Relaxed structures from a DFT study of interstitial H at the coincidence interface of RuAl(110) with N-terminated TiN(111)

They can include metastable forms and reference structures, such as a clean host or a free molecule. Learned potentials proposed many of the starting structures, and made any amorphous part.

A periodic cell (Al78HN84Ru78Ti63), relaxed in r2SCAN with the first 68 atoms held:
304
Lattice="-2.9827 8.4365 0 -17.8964 -4.2182 0 0.0428 -0.6317 20.9972" pbc="T T T"
Ti -6.276 -0.769 17.341
Ti -1.321 0.802 17.264
Ti -15.205 1.019 17.34
Ti -4.257 1.421 17.283
Ti -18.213 1.636 17.342
Ti -11.225 5.445 17.327
Ti -3.301 6.458 17.33
Ti -16.229 -4.036 17.393
Ti -11.24 -2.417 17.398
Ti -17.233 -1.185 17.447
Ti -9.238 -0.168 17.371
Ti -12.188 0.432 17.402
Ti -7.21 2.055 17.411
Ti -16.2 3.789 17.416
Ti -5.223 4.242 17.444
Ti -8.235 4.855 17.353
Ti -6.272 7.06 17.384
Ti -14.247 -1.791 17.511
Ti -10.185 2.658 17.452
Ti -13.209 3.204 17.458
Ti -2.273 3.633 17.485
N -17.883 -4.485 18.329
N -19.894 1.172 18.316
N -3.921 3.05 18.325
N -17.866 3.3 18.32
N -6.909 3.782 18.322
N -18.877 -1.853 18.401
N -2.942 0.342 18.428
N -14.887 2.618 18.404
N -9.933 4.431 18.433
N -4.916 5.973 18.383
N -15.898 -2.361 18.492
N -10.828 -0.698 18.526
N -16.986 0.495 18.493
N -5.899 0.877 18.505
N -8.864 1.602 18.53
N -11.845 2.06 18.506
N -12.892 4.904 18.521
N -12.853 -2.908 18.565
N -7.933 -1.406 18.616
N -13.88 -0.031 18.613
N -7.905 6.545 18.618
Ru -12.301 -0.96 19.931
Ru -15.267 -0.964 19.99
Ru -9.402 -0.799 20.03
Ru -6.415 -0.804 19.986
Al -1.974 1.276 20.005
Ru -18.279 -0.886 20.083
Ru -3.489 -0.833 20.1
Al -13.861 1.266 20.127
Ru -9.4 3.31 20.069
Ru -12.399 3.364 20.076
Al -10.833 5.459 20.068
Al -16.813 -3.007 20.161
Al -10.811 -3.02 20.215
Al -19.839 1.221 20.199
Al -16.813 1.253 20.227
Al -10.934 1.277 20.153
Al -7.927 1.266 20.227
Al -4.974 1.277 20.187
Ru -18.278 3.332 20.22
Ru -3.528 3.348 20.229
Ru -15.349 3.351 20.187
Ru -6.46 3.392 20.171
Al -7.901 5.463 20.235
Al -4.966 5.511 20.235
Ru -3.383 7.598 20.181
Al -13.825 -3.034 20.267
Ru -18.413 -2.356 1.166
Ru -15.413 -2.359 1.216
Ru -12.383 -2.334 1.226
Al -16.876 -0.254 1.244
Al -13.911 -0.259 1.243
Ru -15.365 1.834 1.179
Ru -12.413 1.834 1.156
Ru -9.447 1.835 1.207
Ru -18.373 1.865 1.205
Ru -6.459 1.865 1.218
Ru -3.457 1.894 1.18
Al -13.865 3.972 1.242
Al -10.918 3.967 1.203
Ru -12.384 6.114 1.182
Ru -9.461 6.098 1.153
Ru -6.479 6.095 1.246
Ru -3.479 6.082 1.211
Al -10.931 -0.243 1.261
Al -7.912 -0.238 1.275
Al -4.965 -0.229 1.27
Al -2.027 -0.239 1.258
Al -19.904 3.97 1.304
Al -16.865 3.972 1.315
Al -7.976 3.973 1.273
Al -4.99 3.987 1.346
Al -1.935 3.984 1.265
Al -16.918 -2.356 3.325
Al -13.904 -2.357 3.334
Al -10.899 -2.356 3.33
Ru -15.405 -0.249 3.335
Ru -12.416 -0.247 3.339
Ru -6.445 -0.24 3.35
Al -19.873 1.87 3.34
Al -16.884 1.866 3.325
Al -13.903 1.859 3.318
Al -10.935 1.859 3.325
Al -7.935 1.864 3.34
Al -4.946 1.873 3.338
Al -1.99 1.869 3.328
Ru -15.379 3.971 3.343
Ru -12.403 3.967 3.311
Ru -9.446 3.97 3.325
Al -10.913 6.082 3.32
Al -7.968 6.082 3.33
Al -4.963 6.083 3.344
Ru -18.38 -0.245 3.35
Ru -9.424 -0.246 3.353
Ru -3.478 -0.237 3.355
Ru -18.386 3.977 3.363
Ru -6.467 3.972 3.376
Ru -3.457 3.974 3.369
Ru -3.491 8.198 3.356
Ru -18.407 -2.351 5.447
Ru -15.404 -2.355 5.428
Ru -12.402 -2.357 5.431
Ru -9.42 -2.355 5.431
Al -10.923 -0.235 5.445
Ru -15.406 1.867 5.446
Ru -12.429 1.87 5.428
Ru -9.417 1.871 5.421
Al -13.896 3.974 5.444
Al -10.929 3.972 5.442
Ru -9.436 6.086 5.444
Ru -6.459 6.087 5.441
Al -16.9 -0.246 5.471
Al -13.914 -0.246 5.452
Al -7.914 -0.238 5.464
Al -4.967 -0.24 5.472
Al -2.004 -0.241 5.463
Ru -18.382 1.865 5.457
Ru -6.434 1.872 5.467
Ru -3.481 1.873 5.479
Al -19.881 3.977 5.459
Al -16.879 3.979 5.452
Al -7.951 3.978 5.459
Al -4.95 3.981 5.472
Al -1.985 3.979 5.479
Ru -3.471 6.086 5.456
Al -16.919 -2.356 7.48
Al -13.882 -2.343 7.491
Al -10.879 -2.265 7.488
Al -13.954 1.847 7.535
Al -10.893 1.852 7.454
Al -7.903 1.877 7.523
Al -10.918 6.081 7.526
Al -7.974 6.077 7.522
Al -4.954 6.082 7.536
Ru -6.423 -0.255 7.645
Ru -3.501 -0.276 7.614
Ru -0.52 -0.265 7.57
Ru -18.42 -0.22 7.618
Ru -15.411 -0.248 7.593
Ru -12.415 -0.23 7.58
Ru -9.396 -0.236 7.551
Al -19.871 1.88 7.553
Al -16.918 1.858 7.556
Al -4.964 1.873 7.592
Al -2.021 1.863 7.554
Ru -18.364 3.979 7.58
Ru -15.411 3.965 7.611
Ru -12.399 3.954 7.599
Ru -9.434 3.978 7.58
Ru -6.436 4.007 7.59
Ru -3.471 4.004 7.643
H -13.906 4.426 8.156
Al -19.912 4.018 9.528
Ru -18.39 -2.368 9.609
Ru -12.45 -2.398 9.614
Ru -15.461 -2.346 9.576
Al -16.927 -0.272 9.569
Al -10.879 -0.299 9.554
Al -7.94 -0.258 9.565
Al -13.897 -0.244 9.601
Al -2.05 -0.212 9.581
Ru -9.378 1.816 9.627
Ru -12.315 1.856 9.569
Al -10.87 3.926 9.616
Al -7.916 3.939 9.568
Al -4.908 3.928 9.644
Al -16.929 3.996 9.644
Ru -9.382 -2.395 9.697
Al -5.011 -0.254 9.728
Ru -3.443 1.84 9.72
Ru -15.471 1.867 9.72
Ru -6.438 1.898 9.725
Al -1.981 3.936 9.672
Ru -18.475 1.947 9.807
Ru -9.431 6.009 9.811
Ru -6.441 6.004 9.767
Al -13.856 3.867 9.942
Ru -3.543 6.163 9.864
N -7.937 -1.341 11.181
N -0.007 -0.32 11.23
N -1.964 5.239 11.183
N -7.913 6.612 11.181
N -2.951 0.301 11.274
N -16.749 0.496 11.299
N -3.996 3.146 11.291
N -17.839 3.344 11.308
N -6.979 3.603 11.266
N -9.946 4.328 11.295
N -5.015 5.904 11.269
N -18.851 -1.627 11.39
N -10.923 -0.778 11.403
N -5.912 0.774 11.363
N -14.858 2.836 11.414
N -12.898 4.861 11.387
N -12.863 -2.977 11.468
N -15.874 -2.314 11.476
N -13.844 -0.182 11.483
N -8.932 1.421 11.475
N -11.925 2.156 11.479
Ti -10.618 0.96 12.346
Ti -13.563 1.564 12.331
Ti -2.632 2.002 12.338
Ti -5.656 2.547 12.344
Ti -19.491 2.78 12.29
Ti -14.525 -3.413 12.4
Ti -17.539 -2.801 12.383
Ti -9.567 -1.857 12.42
Ti -7.607 0.348 12.444
Ti -16.504 2.17 12.36
Ti -8.631 3.149 12.383
Ti -3.651 4.773 12.395
Ti -6.603 5.372 12.426
Ti -4.602 7.624 12.397
Ti -12.539 -1.258 12.46
Ti -15.526 -0.649 12.455
Ti -4.618 -0.238 12.468
Ti -18.534 -0.03 12.454
Ti -11.581 3.782 12.524
Ti -9.565 5.975 12.458
Ti -14.53 4.404 12.577
N -1.314 0.845 13.639
N -18.193 1.662 13.631
N -2.295 3.66 13.647
N -5.278 4.23 13.636
N -3.288 6.455 13.607
N -6.276 7.036 13.641
N -16.223 -4.014 13.669
N -14.209 -1.807 13.744
N -17.198 -1.176 13.691
N -6.276 -0.795 13.686
N -9.249 -0.19 13.716
N -12.22 0.424 13.739
N -15.201 1.044 13.702
N -4.286 1.442 13.655
N -7.26 2.021 13.681
N -10.235 2.623 13.717
N -16.205 3.837 13.741
N -8.25 4.834 13.651
N -11.225 5.463 13.698
N -11.218 -2.376 13.755
N -13.208 3.224 13.755
Ti -17.867 -4.544 14.817
Ti -2.969 0.263 14.841
Ti -15.883 -2.306 14.932
Ti -18.879 -1.71 14.867
Ti -7.903 -1.325 14.91
Ti -10.863 -0.725 14.928
Ti -13.875 -0.133 14.938
Ti -16.87 0.493 14.899
Ti -5.947 0.878 14.888
Ti -19.865 1.119 14.859
Ti -8.913 1.496 14.927
Ti -11.9 2.095 14.941
Ti -14.859 2.695 14.939
Ti -3.942 3.111 14.857
Ti -17.856 3.295 14.864
Ti -6.929 3.709 14.869
Ti -9.893 4.328 14.91
Ti -4.981 5.929 14.867
Ti -7.937 6.531 14.889
Ti -12.894 -2.903 14.985
Ti -12.872 4.942 14.962
N -1.642 -0.852 16.047
N -14.535 -3.433 16.129
N -17.537 -2.85 16.061
N -4.615 -0.258 16.104
N -18.538 -0.059 16.1
N -7.59 0.371 16.146
N -2.631 1.979 16.052
N -16.543 2.163 16.108
N -5.605 2.58 16.081
N -19.53 2.794 16.052
N -8.581 3.183 16.116
N -11.555 3.763 16.142
N -3.62 4.778 16.057
N -6.593 5.396 16.08
N -9.564 6.001 16.112
N -9.566 -1.828 16.157
N -12.555 -1.248 16.192
N -15.547 -0.676 16.167
N -10.563 0.975 16.16
N -13.546 1.544 16.152
N -14.529 4.361 16.16

A periodic cell (Al78HN84Ru78Ti63), relaxed in r2SCAN with the first 68 atoms held:
304
Lattice="-2.9827 8.4365 0 -17.8964 -4.2182 0 0.0428 -0.6317 20.9972" pbc="T T T"
Ti -6.276 -0.769 17.341
Ti -1.321 0.802 17.264
Ti -15.205 1.019 17.34
Ti -4.257 1.421 17.283
Ti -18.213 1.636 17.342
Ti -11.225 5.445 17.327
Ti -3.301 6.458 17.33
Ti -16.229 -4.036 17.393
Ti -11.24 -2.417 17.398
Ti -17.233 -1.185 17.447
Ti -9.238 -0.168 17.371
Ti -12.188 0.432 17.402
Ti -7.21 2.055 17.411
Ti -16.2 3.789 17.416
Ti -5.223 4.242 17.444
Ti -8.235 4.855 17.353
Ti -6.272 7.06 17.384
Ti -14.247 -1.791 17.511
Ti -10.185 2.658 17.452
Ti -13.209 3.204 17.458
Ti -2.273 3.633 17.485
N -17.883 -4.485 18.329
N -19.894 1.172 18.316
N -3.921 3.05 18.325
N -17.866 3.3 18.32
N -6.909 3.782 18.322
N -18.877 -1.853 18.401
N -2.942 0.342 18.428
N -14.887 2.618 18.404
N -9.933 4.431 18.433
N -4.916 5.973 18.383
N -15.898 -2.361 18.492
N -10.828 -0.698 18.526
N -16.986 0.495 18.493
N -5.899 0.877 18.505
N -8.864 1.602 18.53
N -11.845 2.06 18.506
N -12.892 4.904 18.521
N -12.853 -2.908 18.565
N -7.933 -1.406 18.616
N -13.88 -0.031 18.613
N -7.905 6.545 18.618
Ru -12.301 -0.96 19.931
Ru -15.267 -0.964 19.99
Ru -9.402 -0.799 20.03
Ru -6.415 -0.804 19.986
Al -1.974 1.276 20.005
Ru -18.279 -0.886 20.083
Ru -3.489 -0.833 20.1
Al -13.861 1.266 20.127
Ru -9.4 3.31 20.069
Ru -12.399 3.364 20.076
Al -10.833 5.459 20.068
Al -16.813 -3.007 20.161
Al -10.811 -3.02 20.215
Al -19.839 1.221 20.199
Al -16.813 1.253 20.227
Al -10.934 1.277 20.153
Al -7.927 1.266 20.227
Al -4.974 1.277 20.187
Ru -18.278 3.332 20.22
Ru -3.528 3.348 20.229
Ru -15.349 3.351 20.187
Ru -6.46 3.392 20.171
Al -7.901 5.463 20.235
Al -4.966 5.511 20.235
Ru -3.383 7.598 20.181
Al -13.825 -3.034 20.267
Ru -18.413 -2.356 1.166
Ru -15.413 -2.359 1.216
Ru -12.383 -2.334 1.226
Al -16.876 -0.253 1.244
Al -13.911 -0.258 1.243
Ru -15.366 1.835 1.18
Ru -12.413 1.835 1.156
Ru -9.448 1.836 1.206
Ru -18.372 1.866 1.206
Ru -6.459 1.866 1.218
Ru -3.457 1.895 1.18
Al -13.865 3.973 1.243
Al -10.919 3.967 1.204
Ru -12.385 6.114 1.181
Ru -9.46 6.098 1.152
Ru -6.479 6.095 1.246
Ru -3.48 6.082 1.211
Al -10.931 -0.243 1.262
Al -7.912 -0.237 1.274
Al -4.966 -0.228 1.27
Al -2.028 -0.238 1.258
Al -19.903 3.971 1.304
Al -16.864 3.973 1.316
Al -7.978 3.974 1.274
Al -4.99 3.987 1.345
Al -1.935 3.985 1.265
Al -16.918 -2.355 3.324
Al -13.906 -2.357 3.333
Al -10.899 -2.354 3.328
Ru -18.381 -0.244 3.35
Ru -15.405 -0.247 3.336
Ru -12.417 -0.246 3.338
Ru -6.445 -0.239 3.349
Al -19.874 1.871 3.339
Al -16.882 1.868 3.329
Al -13.905 1.861 3.316
Al -10.936 1.859 3.325
Al -7.935 1.866 3.338
Al -4.947 1.874 3.337
Al -1.991 1.87 3.327
Ru -15.376 3.972 3.346
Ru -12.403 3.968 3.315
Ru -9.45 3.971 3.329
Al -10.911 6.084 3.314
Al -7.969 6.083 3.33
Al -4.963 6.084 3.343
Ru -9.424 -0.244 3.353
Ru -3.478 -0.236 3.355
Ru -18.385 3.977 3.363
Ru -6.467 3.973 3.374
Ru -3.458 3.975 3.368
Ru -3.491 8.199 3.354
Ru -15.405 -2.354 5.427
Ru -12.404 -2.355 5.428
Ru -9.41 -2.353 5.419
Ru -18.407 -2.348 5.446
Al -10.922 -0.234 5.444
Ru -12.434 1.869 5.424
Ru -9.417 1.874 5.42
Ru -9.439 6.083 5.444
Ru -6.46 6.089 5.44
Al -16.899 -0.241 5.47
Al -13.917 -0.246 5.454
Al -7.912 -0.236 5.464
Al -4.969 -0.24 5.471
Al -2.005 -0.239 5.462
Ru -18.384 1.868 5.457
Ru -15.402 1.875 5.453
Ru -6.435 1.873 5.466
Ru -3.482 1.874 5.478
Al -19.885 3.98 5.455
Al -16.877 3.981 5.456
Al -13.889 3.98 5.46
Al -10.942 3.967 5.462
Al -7.95 3.979 5.458
Al -4.952 3.983 5.472
Al -1.986 3.981 5.478
Ru -3.473 6.088 5.455
Al -10.901 1.866 7.442
Al -16.92 -2.353 7.48
Al -13.885 -2.342 7.488
Al -10.854 -2.276 7.453
Ru -9.397 -0.235 7.548
Al -13.945 1.853 7.542
Al -7.903 1.876 7.522
Al -10.923 6.074 7.523
Al -7.975 6.08 7.522
Al -4.956 6.084 7.536
Ru -6.424 -0.255 7.643
Ru -3.502 -0.274 7.612
Ru -0.521 -0.263 7.568
Ru -18.422 -0.218 7.616
Ru -15.413 -0.244 7.591
Ru -12.411 -0.233 7.576
Al -19.875 1.88 7.552
Al -16.919 1.862 7.555
Al -4.966 1.874 7.592
Al -2.023 1.865 7.553
Ru -18.372 3.979 7.573
Ru -15.378 3.954 7.606
Ru -12.438 3.959 7.622
Ru -9.429 3.979 7.579
Ru -6.439 4.008 7.591
Ru -3.475 4.005 7.641
H -14.551 4.983 8.684
Al -19.914 4.023 9.527
Ru -18.392 -2.364 9.607
Ru -12.468 -2.391 9.645
Ru -15.462 -2.343 9.575
Al -16.932 -0.272 9.569
Al -10.873 -0.315 9.555
Al -7.94 -0.258 9.563
Al -13.905 -0.223 9.594
Al -2.051 -0.21 9.579
Ru -12.293 1.84 9.565
Ru -9.381 1.813 9.623
Al -10.866 3.924 9.61
Al -7.918 3.939 9.57
Al -4.909 3.93 9.644
Al -16.945 3.988 9.631
Ru -9.376 -2.4 9.689
Al -5.012 -0.253 9.726
Ru -3.444 1.841 9.72
Ru -15.486 1.863 9.719
Ru -6.439 1.898 9.725
Al -1.986 3.938 9.669
Ru -18.482 1.949 9.803
Ru -9.435 6.011 9.81
Ru -6.443 6.006 9.766
Al -13.793 3.808 9.928
Ru -3.546 6.167 9.864
N -7.939 -1.339 11.181
N -0.005 -0.321 11.232
N -1.964 5.238 11.182
N -7.914 6.613 11.18
N -2.95 0.302 11.274
N -16.746 0.494 11.3
N -3.997 3.147 11.29
N -17.84 3.345 11.306
N -6.979 3.604 11.266
N -9.945 4.33 11.293
N -5.016 5.904 11.269
N -18.85 -1.629 11.391
N -10.925 -0.772 11.414
N -5.912 0.775 11.362
N -14.857 2.841 11.403
N -12.895 4.858 11.376
N -12.867 -2.971 11.498
N -15.873 -2.314 11.478
N -13.841 -0.19 11.481
N -8.932 1.423 11.473
N -11.922 2.156 11.479
Ti -10.617 0.959 12.348
Ti -13.563 1.561 12.324
Ti -2.632 2.002 12.338
Ti -5.656 2.547 12.344
Ti -19.491 2.779 12.29
Ti -14.531 -3.413 12.403
Ti -17.539 -2.802 12.382
Ti -9.565 -1.856 12.412
Ti -7.607 0.351 12.444
Ti -16.502 2.173 12.358
Ti -8.631 3.15 12.382
Ti -3.651 4.774 12.394
Ti -6.603 5.373 12.426
Ti -4.603 7.624 12.396
Ti -12.538 -1.256 12.473
Ti -15.526 -0.649 12.455
Ti -4.618 -0.238 12.467
Ti -18.532 -0.03 12.453
Ti -11.579 3.781 12.526
Ti -9.565 5.975 12.456
Ti -14.527 4.405 12.567
N -1.314 0.845 13.639
N -18.191 1.663 13.63
N -2.295 3.66 13.646
N -5.278 4.23 13.636
N -3.288 6.455 13.607
N -6.276 7.036 13.64
N -16.223 -4.015 13.67
N -14.211 -1.806 13.75
N -17.197 -1.176 13.691
N -6.276 -0.794 13.685
N -9.248 -0.19 13.716
N -12.221 0.428 13.743
N -15.2 1.045 13.699
N -4.285 1.443 13.655
N -7.26 2.022 13.68
N -10.234 2.624 13.717
N -16.203 3.835 13.742
N -8.251 4.835 13.651
N -11.225 5.464 13.696
N -11.215 -2.378 13.757
N -13.207 3.223 13.753
Ti -17.867 -4.544 14.818
Ti -2.969 0.263 14.841
Ti -15.883 -2.306 14.934
Ti -18.879 -1.71 14.867
Ti -7.903 -1.325 14.908
Ti -10.861 -0.723 14.93
Ti -13.876 -0.131 14.94
Ti -16.87 0.494 14.898
Ti -5.946 0.878 14.888
Ti -19.864 1.119 14.858
Ti -8.913 1.497 14.927
Ti -11.9 2.096 14.942
Ti -14.858 2.695 14.937
Ti -3.942 3.111 14.857
Ti -17.857 3.293 14.866
Ti -6.928 3.709 14.869
Ti -9.892 4.328 14.91
Ti -4.981 5.929 14.867
Ti -7.938 6.531 14.888
Ti -12.894 -2.905 14.987
Ti -12.872 4.943 14.96
N -1.643 -0.852 16.047
N -14.535 -3.434 16.13
N -17.537 -2.85 16.061
N -4.616 -0.258 16.103
N -18.538 -0.059 16.099
N -7.59 0.371 16.146
N -2.631 1.979 16.052
N -16.542 2.163 16.107
N -5.605 2.58 16.08
N -19.53 2.793 16.052
N -8.58 3.184 16.116
N -11.555 3.763 16.142
N -3.62 4.778 16.056
N -6.593 5.396 16.08
N -9.564 6.001 16.112
N -9.566 -1.828 16.157
N -12.555 -1.249 16.192
N -15.547 -0.676 16.168
N -10.562 0.976 16.161
N -13.545 1.545 16.152
N -14.528 4.361 16.16

A slab (Al78HN84Ru78Ti63), relaxed in r2SCAN with the first 68 atoms held:
304
Lattice="-2.9827 8.4365 0 -17.8964 -4.2182 0 0 0 32.23" pbc="T T F"
Ti -1.321 0.802 12.336
Ti -6.276 -0.769 12.412
Ti -9.238 -0.168 12.442
Ti -15.205 1.019 12.412
Ti -4.257 1.421 12.355
Ti -18.213 1.636 12.414
Ti -8.235 4.855 12.425
Ti -11.225 5.445 12.398
Ti -3.301 6.458 12.401
Ti -11.24 -2.417 12.469
Ti -17.233 -1.185 12.519
Ti -12.188 0.432 12.473
Ti -7.21 2.055 12.483
Ti -10.185 2.658 12.524
Ti -13.209 3.204 12.53
Ti -16.2 3.789 12.487
Ti -5.223 4.242 12.515
Ti -19.212 4.401 12.464
Ti -6.272 7.06 12.455
Ti -14.247 -1.791 12.582
Ti -2.273 3.633 12.556
N -3.921 3.05 13.396
N -17.866 3.3 13.392
N -6.909 3.782 13.394
N -1.998 5.39 13.387
N -2.969 8.17 13.4
N -2.942 0.342 13.499
N -0.981 2.365 13.473
N -14.887 2.618 13.476
N -9.933 4.431 13.505
N -4.916 5.973 13.455
N -12.853 -2.908 13.636
N -15.898 -2.361 13.563
N -10.828 -0.698 13.597
N -16.986 0.495 13.564
N -5.899 0.877 13.577
N -8.864 1.602 13.601
N -11.845 2.06 13.577
N -12.892 4.904 13.593
N -7.933 -1.406 13.687
N -13.88 -0.031 13.684
N -7.905 6.545 13.69
Ru -12.301 -0.96 15.003
Ru -15.267 -0.964 15.062
Ru -9.402 -0.799 15.101
Ru -6.415 -0.804 15.058
Al -1.974 1.276 15.077
Ru -9.4 3.31 15.141
Ru -12.399 3.364 15.148
Al -10.833 5.459 15.139
Al -16.813 -3.007 15.232
Ru -18.279 -0.886 15.155
Al -13.861 1.266 15.199
Al -10.934 1.277 15.225
Ru -6.46 3.392 15.242
Ru -6.472 7.604 15.171
Al -13.825 -3.034 15.338
Al -16.813 1.253 15.299
Al -7.927 1.266 15.298
Al -4.974 1.277 15.258
Ru -18.278 3.332 15.291
Ru -3.528 3.348 15.3
Ru -15.349 3.351 15.258
Al -13.794 5.417 15.286
Al -1.943 5.439 15.27
Al -7.901 5.463 15.307
Al -4.966 5.511 15.307
Ru -3.383 7.598 15.253
H -12.906 4.916 5.485
N -15.86 -2.289 6.537
N -7.949 -1.292 6.546
N -2.957 0.32 6.499
N -16.854 0.517 6.534
N -5.946 0.921 6.518
N -8.922 1.519 6.55
N -0.954 2.533 6.51
N -3.946 3.134 6.508
N -17.851 3.336 6.532
N -6.936 3.728 6.521
N -9.928 4.316 6.547
N -12.897 4.924 6.505
N -1.95 5.341 6.511
N -4.943 5.941 6.505
N -7.942 6.537 6.518
N -2.943 8.158 6.505
N -12.881 -2.908 6.564
N -10.889 -0.696 6.562
N -13.868 -0.082 6.56
N -11.887 2.128 6.567
N -14.873 2.74 6.563
Ti -2.616 2.021 7.25
Ti -4.607 7.644 7.239
Ti -14.557 -3.407 7.313
Ti -17.526 -2.798 7.267
Ti -12.554 -1.196 7.327
Ti -15.534 -0.592 7.302
Ti -4.613 -0.192 7.255
Ti -18.524 0.011 7.272
Ti -7.585 0.416 7.303
Ti -10.557 1.009 7.336
Ti -13.548 1.614 7.327
Ti -16.545 2.212 7.296
Ti -5.596 2.624 7.272
Ti -19.52 2.822 7.258
Ti -8.571 3.216 7.305
Ti -3.612 4.833 7.265
Ti -6.597 5.429 7.268
Ti -9.582 6.031 7.289
Ti -9.567 -1.75 7.36
Ti -11.516 3.779 7.365
Ti -14.615 4.408 7.376
N -11.226 -2.395 8.847
N -17.188 -1.18 8.825
N -6.279 -0.773 8.807
N -9.26 -0.171 8.829
N -1.295 0.832 8.788
N -15.197 1.018 8.845
N -4.286 1.434 8.792
N -18.174 1.628 8.817
N -7.268 2.036 8.821
N -10.251 2.637 8.838
N -2.276 3.648 8.794
N -16.186 3.845 8.83
N -5.276 4.248 8.791
N -19.177 4.448 8.808
N -8.265 4.844 8.81
N -11.254 5.442 8.828
N -3.274 6.451 8.792
N -6.274 7.054 8.79
N -14.203 -1.789 8.85
N -12.231 0.418 8.853
N -13.212 3.241 8.852
Ti -2.966 0.286 9.874
Ti -16.836 0.489 9.94
Ti -5.958 0.9 9.934
Ti -0.969 2.511 9.914
Ti -3.955 3.106 9.934
Ti -17.827 3.296 9.942
Ti -1.949 5.314 9.924
Ti -4.97 5.924 9.926
Ti -7.961 6.532 9.939
Ti -2.919 8.121 9.875
Ti -12.879 -2.902 10.013
Ti -15.856 -2.309 9.979
Ti -7.933 -1.314 9.98
Ti -10.879 -0.717 10.005
Ti -13.841 -0.127 9.982
Ti -8.917 1.507 10.001
Ti -11.901 2.102 10.009
Ti -14.865 2.695 9.988
Ti -6.924 3.719 9.952
Ti -9.907 4.331 9.961
Ti -12.897 4.93 9.973
N -17.522 -2.855 11.13
N -2.615 1.969 11.118
N -19.528 2.788 11.117
N -3.612 4.775 11.131
N -6.595 5.404 11.147
N -4.627 7.59 11.107
N -9.575 -1.839 11.21
N -15.54 -0.675 11.231
N -4.614 -0.252 11.157
N -18.524 -0.065 11.169
N -7.585 0.373 11.21
N -10.566 0.98 11.228
N -13.548 1.544 11.213
N -16.537 2.158 11.174
N -5.602 2.583 11.154
N -8.59 3.196 11.187
N -11.567 3.765 11.208
N -14.532 4.356 11.222
N -17.51 4.993 11.196
N -9.569 6.002 11.168
N -12.56 -1.253 11.252
Ru -12.37 1.203 17.228
Ru -0.47 1.229 17.235
Ru -3.415 1.26 17.249
Ru -9.419 5.467 17.227
Ru -15.367 -2.991 17.287
Al -16.829 -0.886 17.311
Al -13.864 -0.891 17.31
Al -10.889 -0.875 17.33
Al -7.873 -0.867 17.346
Al -4.926 -0.862 17.34
Ru -18.328 1.231 17.277
Ru -15.32 1.202 17.251
Ru -9.406 1.205 17.278
Ru -6.418 1.233 17.291
Al -13.821 3.343 17.315
Al -10.876 3.337 17.274
Al -7.936 3.341 17.343
Al -1.893 3.351 17.334
Ru -3.436 5.45 17.285
Ru -15.323 5.471 17.3
Ru -12.341 5.485 17.255
Ru -6.436 5.462 17.318
Al -4.967 7.565 17.326
Al -19.857 3.338 17.374
Al -16.819 3.341 17.385
Al -4.946 3.354 17.416
Al -16.866 -2.986 19.392
Al -13.861 -2.987 19.412
Ru -18.332 -0.874 19.416
Ru -15.354 -0.878 19.405
Ru -12.373 -0.875 19.414
Ru -9.39 -0.875 19.427
Ru -6.406 -0.869 19.426
Al -16.834 1.238 19.396
Al -13.852 1.234 19.395
Al -10.891 1.232 19.4
Al -7.911 1.234 19.417
Al -4.906 1.243 19.405
Al -1.935 1.239 19.39
Ru -18.34 3.349 19.435
Ru -15.334 3.345 19.418
Ru -12.359 3.341 19.387
Ru -9.407 3.341 19.404
Ru -6.43 3.339 19.446
Ru -3.414 3.344 19.438
Al -13.84 5.452 19.413
Al -10.876 5.456 19.404
Al -7.926 5.453 19.407
Al -4.923 5.45 19.418
Al -1.933 5.458 19.41
Ru -6.414 7.568 19.427
Ru -3.443 7.567 19.426
Ru -15.359 -2.983 21.526
Al -16.842 -0.873 21.523
Al -13.866 -0.876 21.522
Al -10.882 -0.875 21.526
Al -7.9 -0.87 21.53
Al -4.918 -0.868 21.534
Ru -18.332 1.237 21.525
Ru -15.35 1.236 21.522
Ru -12.372 1.233 21.526
Ru -9.397 1.235 21.531
Ru -6.41 1.238 21.534
Ru -3.422 1.242 21.531
Ru -0.444 1.238 21.526
Al -19.835 3.344 21.524
Al -16.839 3.346 21.519
Al -13.85 3.344 21.514
Al -10.886 3.345 21.518
Al -7.918 3.346 21.531
Al -4.918 3.348 21.529
Al -1.927 3.35 21.53
Ru -15.35 5.454 21.529
Ru -12.368 5.454 21.531
Ru -9.394 5.457 21.535
Ru -6.417 5.455 21.532
Ru -3.428 5.455 21.532
Al -4.922 7.565 21.533
Al -16.847 -2.981 23.631
Al -13.864 -2.982 23.628
Ru -18.336 -0.872 23.622
Ru -15.354 -0.874 23.619
Ru -12.374 -0.875 23.621
Ru -9.392 -0.872 23.625
Ru -6.409 -0.869 23.628
Al -16.843 1.236 23.629
Al -13.862 1.236 23.631
Al -10.885 1.236 23.635
Al -7.904 1.237 23.636
Al -4.917 1.238 23.636
Al -1.932 1.238 23.636
Ru -18.336 3.345 23.617
Ru -15.351 3.345 23.615
Ru -12.373 3.345 23.619
Ru -9.396 3.345 23.625
Ru -6.412 3.346 23.624
Ru -3.426 3.348 23.624
Al -13.862 5.455 23.634
Al -10.882 5.456 23.64
Al -7.903 5.456 23.64
Al -4.92 5.456 23.634
Al -1.931 5.455 23.629
Ru -6.409 7.567 23.627
Ru -3.424 7.564 23.623
Ru -15.356 -2.981 25.723
Al -16.844 -0.869 25.707
Al -13.866 -0.871 25.707
Al -10.885 -0.872 25.71
Al -7.901 -0.871 25.713
Al -4.917 -0.874 25.713
Ru -18.335 1.24 25.723
Ru -15.354 1.242 25.724
Ru -12.375 1.237 25.728
Ru -9.394 1.237 25.73
Ru -6.407 1.238 25.728
Ru -3.425 1.238 25.729
Ru -0.44 1.238 25.728
Al -19.828 3.346 25.706
Al -16.845 3.348 25.702
Al -13.864 3.349 25.705
Al -10.886 3.346 25.71
Al -7.902 3.346 25.711
Al -4.916 3.347 25.709
Al -1.931 3.348 25.708
Ru -15.359 5.456 25.724
Ru -12.375 5.458 25.731
Ru -9.394 5.455 25.734
Ru -6.408 5.452 25.73
Ru -3.423 5.456 25.724
Al -4.915 7.564 25.71
